Computed properties of LaCo12 (I4/mmm)

LaCo12 was modelled from LaFe12 (I4/mmm; itself a constructed crystal) by replacing Fe by Co.

r2SCAN: meta-GGA DFT, gave the structure
HSE06: hybrid DFT, at the r2SCAN geometry
PBEsol: plane-wave DFT, relaxed for itself
PET-OMat-S: machine-learned potential, relaxed for itself

Computing times, on virtual CPUs of a shared Intel Xeon server
Method | k-points | One run
r2SCAN | 7×7×7 | 2.8 min on 4 CPUs
PBEsol | 7×7×7 | 1.8 min on 4 CPUs
HSE06 | 7×7×7 | 6.5 min on 16 CPUs
PET-OMat-S | n/a | under 1 s on 1 CPU
PBEsol+DMFT (w2dynamics) | 8×8×8 | not given
One run is the wall time to compute the 13-atom cell from scratch, at fixed geometry with those k-points, plus any analysis of its bands, orbitals and charges, which differs between methods. DMFT's k-points and times are for primitive cells, which can have fewer atoms, and one run covers its bands and all the iterations of its loop.

r2SCAN tends to overstate a metal's moments. HSE06 tends to make a metal's bands too wide and its moments too large, so a GGA is often nearer to measurement. The density of states is a broadened average over interpolated bands, and can be 20% or more from the value at the Fermi level itself. The spins were started parallel, and another order may lie lower.

Formation energy (eV/atom): r2SCAN gives −0.003, PBEsol gives 0.018, PET-OMat-S gives −0.006
Spin moment per atom (μB): r2SCAN gives 1.59, HSE06 gives 1.62, PBEsol gives 1.40
Volume per atom (Å³): r2SCAN gives 12.48, PBEsol gives 12.01, PET-OMat-S gives 12.59
Bulk modulus (GPa): PET-OMat-S gives 141
Density of states within 0.4 eV of E_F (states/eV per atom): r2SCAN gives 0.99, HSE06 gives 0.34, PBEsol gives 1.24

It has no band gap in r2SCAN, and the states at the Fermi level are mainly Co d. It has none in HSE06 either. Dynamical mean-field theory (PBEsol+DMFT in w2dynamics; U = 7.3 eV and J = 0.88 eV on Co d; no 4f states) describes the paramagnet at 600 K. Such results depend on U and J. The paramagnet is a metal whose quasiparticles are damped, so its mass enhancement is rough. It has a mass enhancement of 2.6 and unscreened d moments of up to 1.0 μB.

At 0 K, PET-OMat-S finds no imaginary vibration at the zone centre.

data_LaCo12
_symmetry_space_group_name_H-M 'I4/mmm'
_symmetry_Int_Tables_number 139
_cell_length_a 8.382
_cell_length_b 8.382
_cell_length_c 4.618
_cell_angle_alpha 90
_cell_angle_beta 90
_cell_angle_gamma 90
loop_
_atom_site_label
_atom_site_fract_x
_atom_site_fract_y
_atom_site_fract_z
Co1 0.25 0.25 0.25
Co2 0 0.3631 0
Co3 0 0.2345 0.5
La1 0 0 0